Relaxed crystal structures

BiIn3S4 (Cc), relaxed in HSE06+D3:
{"group": "Cc", "cell": {"a": 13.265, "b": 7.059, "c": 8.512, "beta": 103.14}, "sites": [["Bi", "4a", 0, 0.085, 0], ["In", "4a", 0.0306, 0.391, 0.783], ["In", "4a", 0.2779, 0.0849, 0.6349], ["In", "4a", 0.3006, 0.3835, 0.2852], ["S", "4a", 0.1705, 0.3989, 0.6264], ["S", "4a", 0.1968, 0.0968, 0.33], ["S", "4a", 0.3687, 0.2184, 0.0675], ["S", "4a", 0.454, 0.229, 0.739]]}

TlCuZrS3 (Cmcm), relaxed in HSE06+D3:
{"group": "Cmcm", "cell": {"a": 3.667, "b": 13.718, "c": 9.656}, "sites": [["Tl", "4c", 0, 0.2568, 0.25], ["Cu", "4c", 0, 0.5414, 0.25], ["Zr", "4a", 0, 0, 0], ["S", "4c", 0, 0.9377, 0.25], ["S", "8f", 0, 0.3736, 0.5471]]}

Cu3PS4 (Pmn21), relaxed in HSE06+D3:
{"group": "Pmn2_1", "cell": {"a": 7.16, "b": 6.243, "c": 5.999}, "sites": [["Cu", "2a", 0, 0.1494, 0], ["Cu", "4b", 0.2456, 0.3225, 0.4891], ["P", "2a", 0, 0.8237, 0.5012], ["S", "2a", 0, 0.1304, 0.6213], ["S", "2a", 0, 0.8189, 0.1598], ["S", "4b", 0.2351, 0.6677, 0.6141]]}

InSiS3 (P-31m), relaxed in HSE06+D3:
{"group": "P-31m", "cell": {"a": 6.145, "c": 6.355}, "sites": [["In", "2c", "1/3", "2/3", 0], ["Si", "2e", 0, 0, 0.1761], ["S", "6k", 0.334, 0, 0.2629]]}

InSiS3 (R-3), relaxed in HSE06+D3:
{"group": "R-3", "cell": {"a": 6.148, "c": 18.944}, "sites": [["In", "6c", 0, 0, 0.3338], ["Si", "6c", 0, 0, 0.0593], ["S", "18f", 0.3348, 0.0011, 0.088]]}
